Relaxed surfaces of InMnNi2 (Fm-3m)

Miller indices refer to the conventional cell with roughly a = 6.0 Å. A slab's termination, or an adsorbate's site, needn't be the most stable one. Unless it was free, the lattice is the bulk crystal's, which may come from another functional.

A (110) slab (4 In, 4 Mn and 8 Ni atoms, net moment 18.5 μB), relaxed in RPBE:
16
Lattice="4.3342 0 0 0 6.1295 0 0 0 20.8413" pbc="T T F"
In 0 0 6.812
Mn 0 3.065 7.213
Ni 2.167 1.436 7.356
Ni 2.167 4.694 7.356
Ni 0 1.455 9.221
Ni 0 4.675 9.221
Mn 2.167 0 9.411
In 2.167 3.065 9.391
Mn 0 3.065 11.43
In 0 0 11.451
Ni 2.167 1.61 11.621
Ni 2.167 4.519 11.621
Ni 0 1.629 13.485
Ni 0 4.5 13.485
Mn 2.167 0 13.628
In 2.167 3.065 14.029

A (110) slab with C added as an adsorbate (1 C, 8 In, 8 Mn and 16 Ni atoms, net moment 35.3 μB), relaxed in RPBE with the first 16 atoms held:
33
Lattice="4.3342 6.1295 0 -4.3342 6.1295 0 0 0 20.8413" pbc="T T F"
In 0 0 5.562
In 0 6.129 5.562
Mn 0 3.065 5.963
Mn 0 9.194 5.963
Ni -2.167 4.694 6.106
Ni 2.167 4.694 6.106
Ni -2.167 7.565 6.106
Ni 2.167 7.565 6.106
Ni 0 1.455 7.971
Ni 0 4.675 7.971
Ni 0 7.584 7.971
Ni 0 10.804 7.971
In -2.167 3.065 8.141
In 2.167 3.065 8.141
Mn -2.167 6.129 8.161
Mn 2.167 6.129 8.161
In 0 0 10.208
Mn 0 3.025 10.168
In 0 6.129 10.174
Mn 0 9.234 10.168
Ni -2.157 4.528 10.38
Ni 2.157 4.528 10.38
Ni -2.157 7.731 10.38
Ni 2.157 7.731 10.38
Ni 0 1.57 12.248
Ni 0 10.688 12.248
Ni 0 4.356 12.299
Ni 0 7.902 12.299
Mn -2.015 6.129 12.438
Mn 2.015 6.129 12.438
In -2.167 3.065 12.765
In 2.167 3.065 12.765
C 0 6.129 12.761

A (110) slab with O added as an adsorbate (8 In, 8 Mn, 16 Ni and 1 O atoms, net moment 35.7 μB), relaxed in RPBE with the first 16 atoms held:
33
Lattice="4.3342 6.1295 0 -4.3342 6.1295 0 0 0 20.8413" pbc="T T F"
In 0 0 5.562
In 0 6.129 5.562
Mn 0 3.065 5.963
Mn 0 9.194 5.963
Ni -2.167 4.694 6.106
Ni 2.167 4.694 6.106
Ni -2.167 7.565 6.106
Ni 2.167 7.565 6.106
Ni 0 1.455 7.971
Ni 0 4.675 7.971
Ni 0 7.584 7.971
Ni 0 10.804 7.971
In -2.167 3.065 8.141
In 2.167 3.065 8.141
Mn -2.167 6.129 8.161
Mn 2.167 6.129 8.161
Mn -0.004 3.065 10.198
In -4.319 6.129 10.201
In -0.008 6.129 10.185
Mn -0.004 9.194 10.198
Ni 2.157 4.563 10.337
Ni 2.157 7.696 10.337
Ni -2.168 4.528 10.372
Ni -2.168 7.731 10.372
Ni -0.035 1.61 12.238
Ni -0.035 10.648 12.238
Ni -0.086 4.487 12.312
Ni -0.086 7.772 12.312
Mn -2.204 6.129 12.43
Mn 2.188 6.129 12.396
In 2.101 3.119 12.718
In 2.101 9.14 12.718
O -0.503 6.129 13.236

A (110) slab (8 In, 8 Mn and 16 Ni atoms, net moment 36.7 μB), relaxed in RPBE with the first 16 atoms held:
32
Lattice="4.3342 6.1295 0 -4.3342 6.1295 0 0 0 20.8413" pbc="T T F"
In 0 0 5.562
In 0 6.129 5.562
Mn 0 3.065 5.963
Mn 0 9.194 5.963
Ni -2.167 4.694 6.106
Ni 2.167 4.694 6.106
Ni -2.167 7.565 6.106
Ni 2.167 7.565 6.106
Ni 0 1.455 7.971
Ni 0 4.675 7.971
Ni 0 7.584 7.971
Ni 0 10.804 7.971
In -2.167 3.065 8.141
In 2.167 3.065 8.141
Mn -2.167 6.129 8.161
Mn 2.167 6.129 8.161
Mn -0.006 3.065 10.177
In -0.008 6.129 10.205
In 4.328 6.129 10.204
Mn -0.006 9.194 10.177
Ni -2.175 4.512 10.374
Ni 2.159 4.514 10.372
Ni -2.175 7.747 10.374
Ni 2.159 7.745 10.372
Ni -0.021 1.634 12.235
Ni -0.022 4.495 12.236
Ni -0.022 7.764 12.236
Ni -0.021 10.625 12.235
Mn -2.185 6.129 12.381
Mn 2.151 6.129 12.38
In 2.145 3.066 12.785
In 2.145 9.193 12.785
